Relaxed structures from a DFT study of the aqueous oxidation of the Si-C bond of Si(OH)3-CH3 (a cluster model of a low-k organosilicate) by H2O2; 3 further explicit waters, multistep oxidation

They can include metastable forms and fragments. Learned potentials proposed many of the starting structures.

The reactants' complex (1 C, 14 H, 8 O and 1 Si atoms, singlet), relaxed in B3LYP-D4 in a continuum of water:
24
pbc="F F F"
O -0.377 1.318 1.232
Si -1.486 0.929 0.085
O -1.794 -0.675 -0.004
O -0.853 1.327 -1.413
C -3.054 1.826 0.441
O 0.741 -0.388 -2.773
O 1.699 -0.808 -1.783
O 2.162 0.643 0.521
O 1.783 -1.646 2.023
O 0.315 -2.387 -0.121
H 0.573 1.127 1.027
H -1.048 -1.325 -0.053
H -0.54 2.236 -1.542
H -2.899 2.915 0.384
H -3.42 1.584 1.451
H -3.835 1.55 -0.285
H 0.174 0.264 -2.279
H 1.204 -1.501 -1.263
H 2.887 1.286 0.498
H 2.077 0.281 -0.393
H 2.066 -0.807 1.59
H 2.601 -2.144 2.172
H 0.847 -2.263 0.71
H 0.175 -3.34 -0.226

The products' complex (1 C, 14 H, 8 O and 1 Si atoms, singlet), relaxed in B3LYP-D4 in a continuum of water:
24
pbc="F F F"
O -1.97 0.758 -0.316
Si -1.421 0.403 1.178
O -1.548 -1.174 1.555
O -2.246 1.306 2.262
C 0.717 2.088 0.996
O 0.17 0.807 1.34
O 1.764 0.085 -2.063
O -0.807 -0.766 -2.217
O -0.251 -2.701 -0.25
O 1.943 -1.091 0.427
H 0.122 -0.42 -2.282
H 1.382 -0.439 0.909
H -3.213 1.336 2.217
H 1.784 2.081 1.256
H 0.214 2.889 1.56
H 0.609 2.278 -0.083
H -1.607 0.23 -1.075
H 1.796 1.042 -1.912
H -1.141 -0.828 -3.125
H -0.503 -2.202 -1.058
H -1.122 -1.821 0.928
H 1.951 -0.314 -1.18
H 0.633 -2.339 -0.025
H 2.744 -1.207 0.959

An intermediate (1 C, 14 H, 8 O and 1 Si atoms, singlet), relaxed in B3LYP-D4 in a continuum of water:
24
pbc="F F F"
O 1.968 -2.118 -1.407
Si 1.293 -0.861 -0.391
O -0.11 -0.665 -1.369
O 2.593 0.159 -0.767
C 1.1 -1.908 1.158
O 0.865 1.897 0.082
O 0.701 0.57 0.666
O -1.558 0.707 2.119
O -1.209 1.591 -1.454
O -3.183 1.484 0.141
H 1.555 -2.985 -1.298
H -0.093 -1.206 -2.174
H 3.186 -0.19 -1.447
H 2.089 -2.038 1.628
H 0.426 -1.475 1.912
H 0.73 -2.912 0.896
H 1.713 1.776 -0.403
H -0.715 0.621 1.594
H -3.564 2.351 0.353
H -1.731 -0.182 2.465
H -0.87 0.607 -1.507
H -0.459 1.985 -0.906
H -2.049 1.59 -0.844
H -2.677 1.201 0.955
